Relaxed structures: Pnma Sb2Se3(101) on P4/nmm BaZrN2(001)

1 cell of Sb2Se3(101) on 4 of BaZrN2(001), with [010] along [100]; the film is strained by +4.3% and −0.4% in the plane and −1.4% along its normal. The learned potential PET-MAD placed the film on the substrate, for up to three pairs of terminations. DFT then relaxed up to 6 Å on each side of the interface, with the rest of the substrate held and the rest of the film rigid, and the same atoms of each slab alone.

The interface (24 Ba, 48 N, 24 Sb, 36 Se and 24 Zr atoms), relaxed in r2SCAN+rVV10:
156
Lattice="4.1627 0 0 0 16.6506 0 0 0 64" pbc="T T F"
Ba 0.007 2.078 7.005
Ba 0.007 6.241 7.005
Ba 0.007 10.404 7.005
Ba 0.007 14.566 7.005
N 2.077 4.157 7.354
N 2.077 8.32 7.354
N 2.077 12.483 7.354
N 2.077 16.645 7.354
Zr 2.082 4.161 9.33
Zr 2.082 8.323 9.33
Zr 2.082 12.486 9.33
Zr 2.082 16.649 9.33
N 2.081 2.079 10.066
N 0.002 4.159 10.063
N 2.081 6.242 10.066
N 0.002 8.322 10.063
N 2.081 10.404 10.066
N 0.002 12.485 10.063
N 2.081 14.567 10.066
N 0.002 16.647 10.063
Zr 0 2.081 10.787
Zr 0 6.244 10.787
Zr 0 10.406 10.787
Zr 0 14.569 10.787
N 0 2.081 12.776
N 0 6.244 12.776
N 0 10.407 12.776
N 0 14.569 12.776
Ba 2.081 0 12.959
Ba 2.081 4.163 12.959
Ba 2.081 8.325 12.959
Ba 2.081 12.488 12.959
Ba 0 2.081 15.504
Ba 0 6.244 15.504
Ba 0 10.407 15.504
Ba 0 14.569 15.504
N 2.081 0 15.687
N 2.081 4.163 15.687
N 2.081 8.325 15.687
N 2.081 12.488 15.687
Zr 2.081 0 17.678
Zr 2.081 4.163 17.678
Zr 2.081 8.325 17.678
Zr 2.081 12.488 17.678
N 0 0 18.412
N 2.081 2.081 18.412
N 0 4.163 18.412
N 2.081 6.244 18.412
N 0 8.325 18.412
N 2.081 10.407 18.412
N 0 12.488 18.412
N 2.081 14.569 18.412
Zr 0 2.081 19.146
Zr 0 6.244 19.146
Zr 0 10.407 19.146
Zr 0 14.569 19.146
N 0 2.081 21.138
N 0 6.244 21.138
N 0 10.407 21.138
N 0 14.569 21.138
Ba 2.081 0 21.321
Ba 2.081 4.163 21.321
Ba 2.081 8.325 21.321
Ba 2.081 12.488 21.321
Ba 0 2.081 23.866
Ba 0 6.244 23.866
Ba 0 10.407 23.866
Ba 0 14.569 23.866
N 2.081 0 24.048
N 2.081 4.163 24.048
N 2.081 8.325 24.048
N 2.081 12.488 24.048
Zr 2.077 4.163 26.05
Zr 2.076 8.341 26.047
Zr 2.092 16.633 26.045
Zr 2.085 12.478 26.053
N 2.093 2.073 26.735
N 2.066 6.259 26.724
N 4.161 8.345 26.735
N 0.012 16.628 26.737
N 4.153 4.163 26.775
N 2.082 10.416 26.787
N 0.003 12.478 26.759
N 2.092 14.557 26.764
Zr 0.024 2.05 27.485
Zr 4.128 6.271 27.488
Zr 0.015 14.552 27.517
Zr 0.002 10.408 27.55
N 0.048 2.061 29.447
N 4.002 6.411 29.44
N 0.029 10.474 29.526
N 0.03 14.564 29.487
Ba 2.28 3.972 29.85
Ba 2.157 12.453 29.932
Ba 2.086 16.552 29.944
Ba 1.902 8.177 29.983
Se 0.547 5.529 32.315
Se 2.614 1.951 32.775
Se 2.344 14.749 33.021
Sb 0.281 13.088 33.491
Sb 2.502 4.513 33.825
Se 2.387 10.729 34.397
Sb 0.736 0.927 34.464
Sb 0.293 8.676 35.049
Se 0.532 3.24 35.654
Se 2.418 6.913 35.83
Se 0.301 13.514 36.056
Se 2.581 0.213 36.536
Sb 2.287 11.685 36.862
Se 0.316 9.677 37.44
Sb 2.541 2.591 37.584
Sb 2.549 7.11 38.541
Se 0.468 5.374 38.668
Sb 0.465 15.937 39.009
Se 0.464 1.942 39.379
Se 0.464 12.766 39.633
Se 2.547 15.84 40.74
Se 2.547 10 40.997
Sb 2.546 12.657 41.362
Se 2.543 6.564 41.712
Sb 0.467 4.838 41.839
Se 2.545 2.521 42.802
Sb 0.463 9.348 42.794
Sb 0.465 0.416 43.399
Se 0.463 11.762 43.704
Se 2.551 15.29 44.137
Se 0.465 5.234 44.48
Se 2.549 8.756 44.896
Sb 2.547 3.458 45.223
Se 0.466 1.354 45.819
Sb 2.541 11.168 45.816
Sb 2.549 15.687 46.773
Se 0.468 13.951 46.9
Sb 0.465 7.864 47.241
Se 0.464 10.519 47.611
Se 0.464 4.693 47.865
Se 2.547 7.766 48.972
Se 2.547 1.927 49.228
Sb 2.546 4.583 49.593
Se 2.543 15.141 49.944
Sb 0.467 13.415 50.071
Sb 0.463 1.275 51.025
Se 2.545 11.098 51.034
Sb 0.449 9.021 51.636
Se 0.467 3.72 51.886
Se 2.547 7.205 52.362
Se 0.465 13.827 52.731
Se 2.551 0.741 53.033
Sb 2.537 12.067 53.426
Sb 2.541 3.115 54.048
Se 0.465 9.981 54.021
Sb 2.545 7.546 54.95
Se 0.466 5.899 55.355
Sb 0.469 16.41 55.363
Se 0.467 2.372 55.809
Se 2.55 15.898 56.954

The strained slab of Pnma Sb2Se3(101) alone (24 Sb and 36 Se atoms), relaxed in r2SCAN+rVV10:
60
Lattice="4.1627 0 0 0 16.6506 0 0 0 38.4" pbc="T T F"
Se 0.481 4.62 6.52
Se 2.563 1.532 7.694
Sb 2.562 4.136 8.128
Se 2.557 14.628 8.162
Sb 0.473 12.972 8.546
Sb 0.485 0.775 9.453
Se 2.559 10.557 9.493
Sb 0.474 8.471 10.099
Se 0.48 3.142 10.483
Se 2.56 6.695 10.798
Se 0.475 13.343 11.125
Se 2.561 0.156 11.594
Sb 2.547 11.532 11.878
Sb 2.556 2.586 12.493
Se 0.477 9.469 12.479
Sb 2.563 7.105 13.45
Se 0.482 5.369 13.577
Sb 0.479 15.932 13.918
Se 0.478 1.937 14.288
Se 0.478 12.761 14.542
Se 2.562 15.835 15.649
Se 2.562 9.996 15.906
Sb 2.561 12.652 16.271
Se 2.557 6.559 16.621
Sb 0.481 4.833 16.748
Se 2.56 2.516 17.711
Sb 0.477 9.344 17.703
Sb 0.479 0.411 18.308
Se 0.477 11.757 18.613
Se 2.566 15.286 19.046
Se 0.48 5.229 19.389
Se 2.563 8.751 19.805
Sb 2.561 3.453 20.132
Se 0.48 1.349 20.728
Sb 2.556 11.164 20.725
Sb 2.563 15.682 21.682
Se 0.482 13.947 21.808
Sb 0.479 7.859 22.15
Se 0.478 10.514 22.52
Se 0.478 4.688 22.774
Se 2.562 7.761 23.881
Se 2.562 1.922 24.137
Sb 2.561 4.578 24.503
Se 2.557 15.136 24.853
Sb 0.481 13.41 24.98
Sb 0.477 1.27 25.934
Se 2.56 11.093 25.943
Sb 0.463 9.016 26.545
Se 0.481 3.715 26.795
Se 2.562 7.201 27.271
Se 0.479 13.822 27.64
Se 2.566 0.736 27.942
Sb 2.551 12.062 28.335
Se 0.48 9.976 28.93
Sb 2.555 3.111 28.957
Sb 2.559 7.541 29.859
Se 0.48 5.894 30.264
Sb 0.483 16.405 30.272
Se 0.482 2.367 30.718
Se 2.565 15.893 31.863
